Relaxed structures from a DFT study of Cu on Zn's site next to interstitial H in ZnO (P63mc)

They can include metastable forms and reference structures, such as a clean host or a free molecule. Learned potentials proposed many of the starting structures, and made any amorphous part.

A periodic cell (CuHO150Zn149, charge +1, net moment 1 μB), relaxed in DD-r2SCAN (23.1% exact exchange):
301
Lattice="16.1289 0 0 -8.0644 13.968 0 0 0 15.5288" pbc="T T T"
Zn -0.045 1.895 0.025
Zn 3.289 1.984 0.018
Zn 4.854 4.681 0
Zn 8.029 10.077 0.026
Zn -4.833 10.189 0.025
Zn -3.089 13.032 0.018
Zn 0.029 13.038 0
Zn 6.289 13.09 0.026
Cu -5.837 13.392 0.067
O -6.402 13.066 1.843
O -0.005 1.865 1.983
O 3.233 1.871 1.974
O 6.45 1.862 1.964
O 9.677 1.861 1.962
O 12.904 1.861 1.964
O -1.615 4.655 1.967
O 1.613 4.655 1.967
O 4.841 4.66 1.968
O 8.063 4.656 1.962
O 11.289 4.655 1.963
O -3.228 7.449 1.967
O -0.001 7.449 1.965
O 3.228 7.451 1.963
O 6.456 7.458 1.966
O 9.676 7.452 1.964
O -4.84 10.238 1.983
O -1.614 10.245 1.967
O 1.615 10.245 1.963
O 4.846 10.248 1.963
O 8.075 10.251 1.964
O -3.215 13.039 1.974
O 0.005 13.037 1.968
O 3.235 13.037 1.966
O 6.463 13.043 1.964
Zn 8.091 12.121 2.548
Zn 4.847 0.937 2.602
Zn 8.066 0.933 2.587
Zn 11.287 0.933 2.586
Zn 14.508 0.941 2.606
Zn 1.611 0.961 2.6
Zn -0.003 3.738 2.596
Zn 3.228 3.744 2.603
Zn 6.454 3.726 2.587
Zn 9.676 3.724 2.582
Zn 12.9 3.727 2.586
Zn -1.613 6.519 2.586
Zn 1.613 6.523 2.584
Zn 4.84 6.525 2.588
Zn 8.064 6.515 2.586
Zn 11.29 6.515 2.586
Zn -3.216 9.304 2.596
Zn 0.003 9.311 2.584
Zn 3.226 9.313 2.581
Zn 6.449 9.315 2.598
Zn 9.681 9.301 2.606
Zn -4.814 12.09 2.6
Zn -1.595 12.099 2.603
Zn 1.619 12.104 2.588
Zn 4.84 12.102 2.598
O 3.23 9.315 4.549
O 8.089 12.12 4.511
O 1.616 0.925 4.552
O 4.836 0.93 4.564
O 8.063 0.931 4.555
O 11.292 0.932 4.553
O 14.521 0.93 4.567
O 0.002 3.724 4.562
O 3.226 3.725 4.565
O 6.451 3.724 4.555
O 9.677 3.725 4.551
O 12.904 3.723 4.554
O -1.614 6.518 4.555
O 1.614 6.519 4.552
O 4.842 6.522 4.555
O 8.066 6.52 4.553
O 11.289 6.52 4.554
O -3.226 9.315 4.562
O 0.001 9.314 4.552
O 6.461 9.322 4.56
O 9.678 9.317 4.567
O -4.842 12.112 4.552
O -1.613 12.107 4.565
O 1.617 12.108 4.555
O 4.852 12.109 4.56
Zn 0.003 1.865 5.184
Zn 3.228 1.865 5.187
Zn 6.453 1.864 5.179
Zn 9.677 1.864 5.171
Zn 12.902 1.864 5.177
Zn -1.615 4.657 5.175
Zn 1.613 4.661 5.18
Zn 4.842 4.66 5.177
Zn 8.065 4.656 5.171
Zn 11.289 4.656 5.171
Zn -3.226 7.448 5.175
Zn 9.677 7.448 5.177
Zn 0 7.45 5.17
Zn 3.226 7.452 5.169
Zn 6.456 7.453 5.173
Zn -4.835 10.245 5.184
Zn -1.609 10.241 5.18
Zn 1.615 10.243 5.169
Zn 4.838 10.243 5.175
Zn 8.07 10.261 5.174
Zn -6.446 13.041 5.2
Zn -3.223 13.038 5.187
Zn 0.005 13.039 5.177
Zn 3.231 13.039 5.173
Zn 6.469 13.033 5.174
O 6.448 1.861 7.148
O 9.676 1.862 7.14
O 12.905 1.861 7.146
O -1.613 4.655 7.144
O 1.613 4.655 7.148
O 4.838 4.655 7.146
O 8.064 4.656 7.14
O 11.289 4.656 7.14
O -0.001 7.449 7.139
O -3.227 7.451 7.144
O 3.225 7.45 7.138
O 6.453 7.452 7.141
O 9.677 7.452 7.146
O -1.614 10.244 7.148
O 1.613 10.243 7.138
O 4.84 10.244 7.143
O 8.067 10.257 7.146
O -0.001 13.037 7.146
O 3.229 13.038 7.141
O 6.464 13.033 7.146
O 0.006 1.859 7.152
O 3.223 1.859 7.155
O -4.839 10.251 7.152
O -6.45 13.038 7.163
O -3.23 13.036 7.155
Zn 1.614 0.934 7.784
Zn 4.839 0.932 7.772
Zn 8.065 0.933 7.76
Zn 11.288 0.933 7.757
Zn 14.516 0.932 7.76
Zn -0.001 3.727 7.762
Zn 3.226 3.727 7.764
Zn 6.453 3.725 7.76
Zn 9.677 3.725 7.757
Zn 12.901 3.726 7.758
Zn -1.613 6.519 7.757
Zn 1.612 6.521 7.756
Zn 4.838 6.521 7.754
Zn 8.064 6.516 7.757
Zn 11.29 6.517 7.758
Zn -3.225 9.311 7.762
Zn 0.001 9.311 7.756
Zn 3.224 9.312 7.755
Zn 6.453 9.313 7.753
Zn 9.678 9.312 7.76
Zn -4.836 12.106 7.784
Zn -1.612 12.105 7.764
Zn 1.614 12.104 7.754
Zn 4.84 12.107 7.753
Zn 8.068 12.108 7.791
O 4.835 0.93 9.746
O 8.062 0.933 9.731
O 11.287 0.932 9.728
O 14.515 0.934 9.734
O -0.003 3.723 9.734
O 3.223 3.723 9.737
O 6.451 3.722 9.731
O 9.675 3.724 9.728
O 12.901 3.725 9.729
O -1.614 6.518 9.727
O 1.61 6.518 9.726
O 4.835 6.519 9.724
O 8.064 6.516 9.728
O 11.289 6.517 9.729
O -3.229 9.311 9.734
O -0.002 9.31 9.726
O 3.222 9.31 9.725
O 6.45 9.311 9.726
O 9.679 9.31 9.734
O -1.616 12.105 9.737
O 1.611 12.103 9.724
O 4.836 12.105 9.726
O 1.612 0.929 9.76
O -4.842 12.107 9.76
O 8.07 12.109 9.77
Zn 6.453 1.864 10.35
Zn 9.675 1.864 10.344
Zn 12.896 1.866 10.343
Zn -1.617 4.658 10.343
Zn 1.609 4.66 10.342
Zn 4.84 4.658 10.338
Zn 8.064 4.654 10.344
Zn 11.287 4.655 10.342
Zn -3.226 7.446 10.343
Zn -0.002 7.449 10.342
Zn 3.222 7.449 10.34
Zn 6.449 7.444 10.336
Zn 9.677 7.442 10.343
Zn -1.612 10.238 10.342
Zn 1.61 10.241 10.34
Zn 4.833 10.24 10.334
Zn 8.062 10.226 10.338
Zn 0.003 13.038 10.338
Zn 3.219 13.038 10.336
Zn 6.435 13.044 10.338
Zn -0.007 1.868 10.353
Zn 3.229 1.868 10.359
Zn -4.838 10.235 10.353
Zn -6.443 13.042 10.376
Zn -3.219 13.037 10.359
O -0.006 1.862 12.333
O 3.222 1.865 12.34
O 6.446 1.86 12.325
O 9.672 1.863 12.317
O 12.896 1.864 12.317
O -1.618 4.655 12.315
O 1.605 4.657 12.315
O 4.841 4.657 12.31
O 8.062 4.652 12.317
O 11.286 4.654 12.314
O -3.229 7.446 12.315
O -0.004 7.447 12.313
O 3.222 7.447 12.311
O 6.45 7.441 12.308
O 9.674 7.443 12.317
O -4.843 10.239 12.333
O -1.617 10.237 12.315
O 1.608 10.241 12.311
O 4.832 10.24 12.308
O 8.059 10.229 12.321
O -3.226 13.033 12.34
O 0.002 13.04 12.31
O 3.217 13.04 12.308
O 6.436 13.04 12.321
O -6.447 13.04 12.383
Zn 8.046 12.095 12.831
Zn 4.841 0.933 12.938
Zn 8.064 0.93 12.93
Zn 11.282 0.931 12.929
Zn 14.501 0.939 12.929
Zn 1.604 0.958 12.937
Zn -0.007 3.736 12.936
Zn 3.225 3.745 12.919
Zn 6.45 3.726 12.93
Zn 9.675 3.724 12.93
Zn 12.898 3.728 12.929
Zn -1.615 6.518 12.93
Zn 1.608 6.521 12.929
Zn 4.833 6.518 12.923
Zn 8.06 6.512 12.929
Zn 11.29 6.513 12.929
Zn -3.22 9.301 12.936
Zn 0 9.307 12.929
Zn 3.217 9.307 12.927
Zn 6.432 9.296 12.917
Zn 9.676 9.296 12.929
Zn -4.82 12.085 12.937
Zn -1.597 12.096 12.919
Zn 1.609 12.101 12.923
Zn 4.815 12.098 12.917
O 4.82 0.921 14.923
O 8.059 0.928 14.905
O 11.285 0.929 14.904
O 14.506 0.936 14.907
O -0.008 3.734 14.908
O 6.446 3.722 14.905
O 9.675 3.724 14.903
O 12.9 3.729 14.902
O 3.231 3.783 14.892
O -1.614 6.518 14.902
O 1.605 6.523 14.9
O 4.828 6.523 14.895
O 8.06 6.516 14.904
O 11.292 6.514 14.902
O -3.222 9.301 14.908
O 0 9.304 14.9
O 3.213 9.305 14.898
O 6.411 9.279 14.891
O 9.677 9.301 14.907
O 7.854 11.985 14.869
O -4.747 12.062 14.95
O -1.56 12.081 14.892
O 1.611 12.095 14.895
O 4.789 12.088 14.891
O 1.621 1.033 14.95
H 8.583 12.405 15.323
Zn 6.458 1.867 15.524
Zn 9.672 1.865 15.521
Zn 12.88 1.881 15.524
Zn -1.622 4.665 15.525
Zn 1.599 4.674 15.526
Zn 8.064 4.651 15.521
Zn 11.286 4.654 15.522
Zn -3.223 7.438 15.525
Zn -0.004 7.448 15.523
Zn 3.216 7.448 15.52
Zn 6.437 7.42 15.526
Zn 9.682 7.421 15.524
Zn -1.605 10.223 15.526
Zn 1.606 10.236 15.52
Zn 4.814 10.229 15.523
Zn 3.193 13.039 15.526

A periodic cell (CuHO150Zn149), relaxed in DD-r2SCAN (23.1% exact exchange):
301
Lattice="16.1289 0 0 -8.0644 13.968 0 0 0 15.5288" pbc="T T T"
Zn -0.037 1.89 0.027
Zn 3.274 1.931 0.009
Zn 6.475 1.877 -0.001
Zn 12.889 1.878 -0.001
Zn -1.621 4.666 0.001
Zn 4.854 4.674 0.001
Zn 11.289 4.656 -0.001
Zn -3.222 7.438 0.001
Zn 6.442 7.433 0
Zn 9.683 7.431 -0.001
Zn 8.047 10.118 0.033
Zn -4.834 10.198 0.027
Zn -3.143 13.045 0.009
Zn 0.022 13.042 0.001
Zn 3.206 13.038 0
Zn 6.334 13.085 0.033
O -6.451 13.038 1.944
O -0.013 1.872 1.987
O 3.236 1.88 1.975
O 6.459 1.867 1.969
O 9.681 1.864 1.968
O 12.903 1.861 1.968
O -1.616 4.658 1.972
O 1.612 4.659 1.965
O 4.844 4.663 1.971
O 8.067 4.659 1.968
O 11.29 4.656 1.969
O -3.226 7.446 1.972
O -0.001 7.45 1.967
O 3.226 7.45 1.966
O 6.452 7.453 1.969
O 9.676 7.451 1.968
O -4.837 10.228 1.987
O -1.611 10.242 1.965
O 1.613 10.244 1.966
O 4.837 10.242 1.968
O 8.059 10.237 1.974
O -3.206 13.038 1.975
O 0.008 13.038 1.971
O 3.229 13.036 1.969
O 6.443 13.036 1.974
Zn 1.614 0.906 2.544
Zn -4.86 12.12 2.544
Zn 4.84 0.933 2.583
Zn 8.067 0.932 2.587
Zn 11.29 0.931 2.588
Zn 14.515 0.933 2.602
Zn 0.001 3.732 2.591
Zn 3.225 3.736 2.592
Zn 6.453 3.727 2.587
Zn 9.678 3.725 2.587
Zn 12.903 3.725 2.588
Zn -1.612 6.519 2.589
Zn 1.612 6.52 2.582
Zn 4.838 6.523 2.59
Zn 8.064 6.52 2.588
Zn 11.29 6.519 2.588
Zn -3.219 9.31 2.591
Zn 0 9.311 2.582
Zn 3.222 9.31 2.585
Zn 6.443 9.313 2.601
Zn 9.678 9.311 2.602
Zn -1.604 12.1 2.592
Zn 1.616 12.104 2.589
Zn 4.834 12.099 2.601
Zn 8.098 12.125 2.559
O 1.614 0.936 4.539
O -4.834 12.105 4.539
O 8.06 12.104 4.545
O 4.843 0.934 4.554
O 8.067 0.932 4.557
O 11.29 0.931 4.558
O 14.512 0.93 4.567
O -0.001 3.73 4.561
O 3.227 3.732 4.56
O 6.453 3.727 4.557
O 9.678 3.725 4.557
O 12.901 3.725 4.558
O -1.613 6.519 4.559
O 1.613 6.521 4.554
O 4.839 6.521 4.559
O 8.064 6.519 4.558
O 11.289 6.518 4.558
O -3.222 9.309 4.561
O 0.001 9.311 4.554
O 3.225 9.312 4.556
O 6.449 9.312 4.566
O 9.674 9.31 4.567
O -1.606 12.104 4.56
O 1.615 12.105 4.559
O 4.837 12.104 4.566
Zn -6.448 13.039 5.145
Zn 0.007 1.861 5.162
Zn 3.222 1.862 5.158
Zn 6.452 1.863 5.171
Zn 9.678 1.864 5.174
Zn 12.901 1.864 5.177
Zn -1.615 4.657 5.175
Zn 1.613 4.659 5.174
Zn 4.841 4.658 5.174
Zn 8.065 4.656 5.174
Zn 11.29 4.656 5.175
Zn -3.227 7.448 5.175
Zn 3.224 7.45 5.173
Zn 6.452 7.448 5.178
Zn 9.677 7.448 5.177
Zn 0 7.45 5.172
Zn -1.611 10.242 5.174
Zn 1.612 10.243 5.173
Zn 4.835 10.241 5.18
Zn -4.836 10.251 5.162
Zn 8.063 10.251 5.173
Zn -3.228 13.035 5.158
Zn 0.002 13.039 5.174
Zn 3.225 13.039 5.178
Zn 6.457 13.033 5.173
O 0 1.863 7.137
O 3.226 1.864 7.134
O 6.453 1.864 7.142
O 9.677 1.864 7.145
O 12.9 1.864 7.147
O -1.615 4.657 7.145
O 1.613 4.658 7.144
O 4.84 4.657 7.145
O 8.065 4.656 7.145
O 11.289 4.656 7.145
O -3.227 7.448 7.145
O 0 7.45 7.143
O 3.224 7.45 7.144
O 6.451 7.449 7.148
O 9.677 7.447 7.147
O -4.838 10.244 7.137
O -1.612 10.243 7.144
O 1.612 10.243 7.144
O 4.836 10.242 7.149
O 8.062 10.245 7.147
O -6.453 13.037 7.128
O -3.225 13.037 7.134
O 0.001 13.038 7.145
O 3.224 13.038 7.147
O 6.452 13.035 7.147
Zn 1.614 0.931 7.745
Zn 4.838 0.931 7.749
Zn -4.839 12.108 7.745
Zn 8.064 0.932 7.759
Zn 11.289 0.932 7.762
Zn 14.517 0.933 7.752
Zn 0 3.724 7.754
Zn 3.225 3.723 7.754
Zn 6.452 3.724 7.759
Zn 9.677 3.725 7.762
Zn 12.902 3.726 7.762
Zn -1.613 6.519 7.76
Zn 1.611 6.518 7.761
Zn 4.836 6.518 7.76
Zn 8.064 6.517 7.762
Zn 11.291 6.518 7.762
Zn -3.227 9.313 7.754
Zn -0.001 9.311 7.761
Zn 3.222 9.31 7.762
Zn 6.45 9.311 7.759
Zn 9.679 9.312 7.752
Zn -1.615 12.107 7.754
Zn 1.611 12.104 7.76
Zn 4.837 12.106 7.759
Zn 8.069 12.109 7.759
O 1.613 0.933 9.72
O 4.84 0.932 9.721
O 8.064 0.932 9.73
O 11.289 0.932 9.733
O 14.513 0.933 9.725
O -0.001 3.726 9.725
O 3.224 3.726 9.726
O 6.452 3.725 9.73
O 9.677 3.725 9.732
O 12.902 3.726 9.732
O -1.614 6.518 9.73
O 1.61 6.518 9.731
O 4.835 6.518 9.73
O 8.064 6.517 9.733
O 11.29 6.518 9.732
O -3.226 9.311 9.725
O -0.003 9.311 9.731
O 3.221 9.31 9.732
O 6.447 9.309 9.731
O 9.677 9.309 9.725
O -4.837 12.106 9.72
O -1.613 12.105 9.726
O 1.611 12.104 9.73
O 4.834 12.104 9.731
O 8.064 12.106 9.738
Zn 0 1.864 10.336
Zn 3.228 1.863 10.338
Zn 6.45 1.862 10.345
Zn 9.675 1.863 10.349
Zn 12.901 1.864 10.346
Zn -1.612 4.656 10.346
Zn 1.611 4.654 10.345
Zn 4.837 4.654 10.343
Zn 8.064 4.655 10.349
Zn 11.29 4.656 10.348
Zn -0.002 7.449 10.348
Zn 3.222 7.447 10.347
Zn 6.449 7.445 10.344
Zn 9.678 7.448 10.346
Zn -3.226 7.451 10.346
Zn -4.838 10.243 10.336
Zn -1.616 10.243 10.345
Zn 1.609 10.242 10.347
Zn 4.833 10.241 10.344
Zn 8.064 10.234 10.332
Zn -6.443 13.042 10.333
Zn -3.224 13.039 10.338
Zn -0.003 13.037 10.343
Zn 3.22 13.038 10.344
Zn 6.443 13.042 10.332
O -0.009 1.863 12.305
O 3.232 1.865 12.308
O 6.454 1.864 12.316
O 9.677 1.864 12.319
O 12.899 1.863 12.318
O -1.614 4.656 12.316
O 1.609 4.653 12.316
O 4.841 4.656 12.313
O 8.065 4.656 12.319
O 11.289 4.656 12.319
O -3.227 7.449 12.316
O -0.002 7.449 12.318
O 3.222 7.447 12.318
O 6.45 7.445 12.315
O 9.676 7.447 12.318
O -4.843 10.236 12.305
O -1.618 10.243 12.316
O 1.609 10.242 12.318
O 4.833 10.241 12.316
O 8.06 10.234 12.313
O -6.45 13.038 12.312
O -3.221 13.042 12.308
O 0.001 13.039 12.313
O 3.22 13.039 12.315
O 6.441 13.039 12.313
Zn 8.063 12.105 12.837
Zn 1.612 0.947 12.931
Zn 4.84 0.932 12.935
Zn 8.064 0.931 12.934
Zn 11.288 0.932 12.934
Zn 14.514 0.938 12.929
Zn -0.003 3.722 12.939
Zn 3.226 3.726 12.93
Zn 6.45 3.725 12.934
Zn 9.677 3.725 12.935
Zn 12.903 3.727 12.933
Zn -1.615 6.518 12.934
Zn 1.608 6.515 12.935
Zn 4.834 6.515 12.931
Zn 8.063 6.517 12.934
Zn 11.292 6.518 12.933
Zn -3.23 9.312 12.939
Zn -0.006 9.311 12.935
Zn 3.218 9.308 12.934
Zn 6.442 9.304 12.926
Zn 9.682 9.308 12.929
Zn -4.826 12.098 12.931
Zn -1.612 12.106 12.93
Zn 1.608 12.104 12.931
Zn 4.826 12.102 12.926
O 4.867 0.948 14.907
O 8.077 0.933 14.906
O 11.291 0.929 14.907
O 14.501 0.936 14.904
O 1.597 1.127 14.885
O -0.017 3.747 14.907
O 6.459 3.735 14.906
O 9.679 3.726 14.907
O 12.899 3.73 14.905
O 3.243 3.771 14.898
O -1.613 6.519 14.904
O 1.608 6.52 14.905
O 4.834 6.526 14.901
O 8.063 6.521 14.907
O 11.292 6.514 14.905
O -3.216 9.287 14.907
O -0.001 9.308 14.905
O 3.217 9.307 14.905
O 6.426 9.293 14.898
O 9.674 9.297 14.904
O -4.677 11.995 14.885
O 7.894 12.008 14.869
O -1.565 12.098 14.898
O 1.617 12.099 14.901
O 4.809 12.094 14.898
H 8.666 12.453 15.25
Cu -5.779 13.426 15.33
Zn 9.682 1.867 15.526
Zn 1.607 4.656 15.52
Zn 8.07 4.659 15.526
Zn -0.003 7.449 15.523
Zn 3.218 7.446 15.523
Zn -1.616 10.239 15.52
Zn 1.606 10.239 15.523
Zn 4.822 10.234 15.527

A periodic cell (CuHO150Zn149, charge +1, net moment 1 μB), relaxed in r2SCAN:
301
Lattice="16.1778 0 0 -8.0889 14.0103 0 0 0 15.6339" pbc="T T T"
Zn -0.049 1.903 0.031
Zn 6.482 1.875 0.002
Zn 3.297 1.974 0.026
Zn -1.628 4.68 0.001
Zn 1.605 4.685 0.002
Zn 4.868 4.691 0.004
Zn 6.457 7.445 0
Zn -3.233 7.459 0.001
Zn 8.058 10.12 0.027
Zn -4.848 10.215 0.031
Zn -1.611 10.256 0.002
Zn -3.113 13.077 0.026
Zn 0.025 13.079 0.004
Zn 3.205 13.078 0
Zn 6.322 13.127 0.027
Cu -5.86 13.429 0.08
O -6.414 13.11 1.881
O -0.002 1.871 1.995
O 3.246 1.881 1.99
O 6.473 1.87 1.977
O 9.708 1.868 1.973
O 12.945 1.867 1.974
O -1.619 4.67 1.978
O 1.619 4.671 1.979
O 4.858 4.677 1.979
O 8.089 4.672 1.973
O 11.324 4.67 1.974
O -3.237 7.472 1.978
O 0 7.472 1.976
O 3.239 7.474 1.973
O 6.477 7.482 1.976
O 9.707 7.476 1.974
O -4.852 10.272 1.995
O -1.617 10.276 1.979
O 1.621 10.277 1.973
O 4.862 10.28 1.973
O 8.102 10.284 1.973
O -3.219 13.08 1.99
O 0.008 13.078 1.979
O 3.247 13.077 1.976
O 6.486 13.083 1.973
Zn 4.865 0.941 2.625
Zn 8.093 0.936 2.61
Zn 11.323 0.936 2.606
Zn 14.554 0.944 2.626
Zn 1.621 0.968 2.626
Zn 6.475 3.739 2.61
Zn 9.706 3.736 2.604
Zn 12.94 3.738 2.607
Zn -0.001 3.751 2.618
Zn 3.24 3.759 2.625
Zn -1.617 6.539 2.608
Zn 1.619 6.544 2.605
Zn 4.857 6.547 2.609
Zn 8.09 6.536 2.606
Zn 11.325 6.536 2.607
Zn -3.223 9.332 2.618
Zn 0.005 9.339 2.605
Zn 3.238 9.342 2.601
Zn 6.471 9.345 2.616
Zn 9.712 9.33 2.626
Zn -4.822 12.129 2.626
Zn -1.596 12.136 2.625
Zn 1.626 12.142 2.608
Zn 4.857 12.14 2.616
Zn 8.12 12.161 2.56
O 8.116 12.158 4.534
O 1.623 0.931 4.585
O 4.853 0.934 4.595
O 8.088 0.935 4.585
O 11.327 0.935 4.581
O 14.566 0.934 4.594
O 0.003 3.737 4.591
O 3.237 3.738 4.595
O 6.471 3.736 4.585
O 9.707 3.737 4.58
O 12.944 3.735 4.583
O -1.618 6.539 4.583
O 1.62 6.539 4.581
O 4.858 6.542 4.583
O 8.091 6.541 4.581
O 11.324 6.54 4.583
O -3.234 9.343 4.591
O 0.001 9.342 4.581
O 3.24 9.343 4.577
O 9.709 9.346 4.594
O 6.482 9.351 4.586
O -4.853 12.149 4.585
O -1.616 12.143 4.595
O 1.623 12.145 4.583
O 4.868 12.147 4.586
Zn 0.004 1.873 5.223
Zn 3.241 1.873 5.228
Zn 6.475 1.871 5.22
Zn 9.708 1.87 5.21
Zn 12.941 1.87 5.215
Zn -1.619 4.672 5.214
Zn 1.618 4.676 5.22
Zn 4.858 4.675 5.217
Zn 8.091 4.671 5.21
Zn 11.324 4.67 5.209
Zn -3.235 7.471 5.214
Zn 0.001 7.473 5.209
Zn 3.237 7.475 5.208
Zn 6.476 7.477 5.209
Zn 9.707 7.471 5.215
Zn -4.848 10.276 5.223
Zn -1.613 10.272 5.22
Zn 1.62 10.274 5.208
Zn 4.854 10.275 5.21
Zn 8.095 10.294 5.209
Zn -6.464 13.081 5.237
Zn -3.229 13.079 5.228
Zn 0.007 13.078 5.217
Zn 3.242 13.079 5.209
Zn 6.491 13.073 5.209
O 0.006 1.866 7.197
O 3.233 1.865 7.203
O 6.467 1.866 7.195
O 9.705 1.868 7.186
O 12.943 1.867 7.19
O -1.618 4.669 7.19
O 1.618 4.669 7.195
O 4.852 4.669 7.192
O 8.088 4.67 7.186
O 11.324 4.67 7.186
O -3.237 7.474 7.19
O -0.001 7.472 7.186
O 3.235 7.473 7.184
O 6.473 7.473 7.185
O 9.706 7.474 7.19
O -4.853 10.281 7.198
O -1.619 10.276 7.195
O 1.617 10.274 7.184
O 4.853 10.275 7.185
O 8.092 10.287 7.187
O -6.47 13.077 7.207
O -3.24 13.077 7.203
O -0.002 13.077 7.192
O 3.237 13.078 7.185
O 6.483 13.073 7.187
Zn 1.619 0.937 7.839
Zn 4.854 0.935 7.831
Zn 8.089 0.935 7.817
Zn 11.322 0.935 7.813
Zn 14.56 0.935 7.813
Zn -0.001 3.738 7.82
Zn 3.236 3.738 7.823
Zn 6.472 3.736 7.816
Zn 9.706 3.736 7.813
Zn 12.94 3.737 7.814
Zn -1.618 6.539 7.814
Zn 1.617 6.541 7.813
Zn 4.853 6.54 7.81
Zn 8.089 6.536 7.813
Zn 11.324 6.537 7.814
Zn -3.235 9.339 7.82
Zn 0.002 9.339 7.813
Zn 3.234 9.34 7.81
Zn 6.472 9.341 7.804
Zn 9.707 9.34 7.813
Zn -4.851 12.142 7.839
Zn -1.617 12.142 7.823
Zn 1.619 12.141 7.81
Zn 4.854 12.143 7.804
Zn 8.092 12.144 7.842
O 1.615 0.931 9.822
O 4.847 0.931 9.812
O 8.085 0.935 9.795
O 11.321 0.935 9.79
O 14.558 0.939 9.794
O -0.003 3.733 9.799
O 3.232 3.731 9.803
O 6.469 3.733 9.795
O 9.704 3.735 9.791
O 12.94 3.737 9.792
O -1.62 6.537 9.791
O 1.614 6.537 9.791
O 4.848 6.536 9.788
O 8.087 6.535 9.79
O 11.323 6.536 9.792
O -3.24 9.34 9.799
O -0.003 9.339 9.791
O 3.23 9.338 9.787
O 6.465 9.336 9.784
O 9.71 9.336 9.794
O -4.858 12.142 9.822
O -1.624 12.142 9.803
O 1.613 12.139 9.788
O 4.846 12.14 9.784
O 8.09 12.143 9.827
Zn -0.007 1.872 10.428
Zn 3.236 1.871 10.437
Zn 6.472 1.869 10.423
Zn 9.704 1.869 10.417
Zn 12.934 1.872 10.415
Zn -1.622 4.672 10.417
Zn 1.613 4.673 10.418
Zn 4.853 4.671 10.413
Zn 8.088 4.668 10.417
Zn 11.321 4.668 10.416
Zn -3.237 7.468 10.417
Zn -0.002 7.471 10.416
Zn 3.231 7.471 10.414
Zn 6.467 7.465 10.409
Zn 9.705 7.464 10.415
Zn -4.854 10.266 10.428
Zn -1.618 10.27 10.418
Zn 1.614 10.272 10.414
Zn 4.846 10.27 10.407
Zn 8.084 10.252 10.402
Zn -6.466 13.08 10.443
Zn -3.233 13.075 10.437
Zn 0 13.077 10.413
Zn 3.227 13.077 10.409
Zn 6.45 13.084 10.402
O -0.006 1.865 12.416
O 3.225 1.863 12.426
O 6.464 1.864 12.405
O 9.7 1.868 12.397
O 12.933 1.87 12.396
O -1.623 4.668 12.397
O 1.61 4.669 12.398
O 4.853 4.666 12.393
O 8.085 4.665 12.397
O 11.319 4.667 12.395
O -3.24 7.469 12.397
O -0.005 7.47 12.394
O 3.23 7.469 12.392
O 6.467 7.46 12.388
O 9.703 7.464 12.396
O 8.08 10.248 12.39
O -4.86 10.272 12.416
O -1.623 10.269 12.398
O 1.612 10.272 12.392
O 4.846 10.27 12.388
O -3.245 13.07 12.426
O -0.004 13.078 12.393
O 3.222 13.08 12.388
O 6.444 13.083 12.39
O -6.476 13.074 12.455
Zn 8.054 12.122 12.895
Zn 1.604 0.949 13.034
Zn 4.854 0.935 13.032
Zn 8.087 0.933 13.022
Zn 11.315 0.934 13.02
Zn 14.542 0.94 13.019
Zn -0.008 3.745 13.028
Zn 6.469 3.736 13.022
Zn 9.703 3.735 13.022
Zn 12.936 3.739 13.02
Zn 3.232 3.75 13.014
Zn -1.62 6.537 13.021
Zn 1.612 6.54 13.021
Zn 4.846 6.534 13.015
Zn 8.084 6.531 13.02
Zn 11.324 6.532 13.02
Zn -3.232 9.33 13.028
Zn -0.002 9.335 13.021
Zn 3.226 9.335 13.017
Zn 6.449 9.321 13.008
Zn 9.703 9.322 13.019
Zn -4.848 12.123 13.034
Zn -1.608 12.133 13.014
Zn 1.61 12.138 13.015
Zn 4.825 12.134 13.008
O 7.878 12.021 14.939
O 4.844 0.929 15.02
O 8.086 0.931 15.003
O 11.32 0.932 15.001
O 14.55 0.94 15.003
O -0.008 3.747 15.007
O 6.467 3.735 15.003
O 9.704 3.735 15.001
O 12.939 3.74 15
O 3.24 3.785 14.995
O -1.618 6.538 15
O 1.611 6.542 14.999
O 4.843 6.542 14.994
O 8.084 6.536 15.001
O 11.327 6.534 15
O -3.231 9.328 15.007
O 0 9.333 14.999
O 3.223 9.334 14.996
O 6.434 9.311 14.989
O 9.707 9.33 15.003
O -1.573 12.122 14.995
O 1.615 12.132 14.994
O 4.809 12.126 14.989
O 1.616 1.034 15.051
O -4.768 12.091 15.051
H 8.659 12.472 15.295
Zn 9.703 1.871 15.63
Zn 12.92 1.885 15.632
Zn 8.089 4.666 15.63
Zn 11.32 4.668 15.631
Zn 9.71 7.445 15.632
Zn -0.003 7.471 15.632
Zn 3.227 7.47 15.629
Zn 1.611 10.268 15.629
Zn 4.83 10.261 15.631
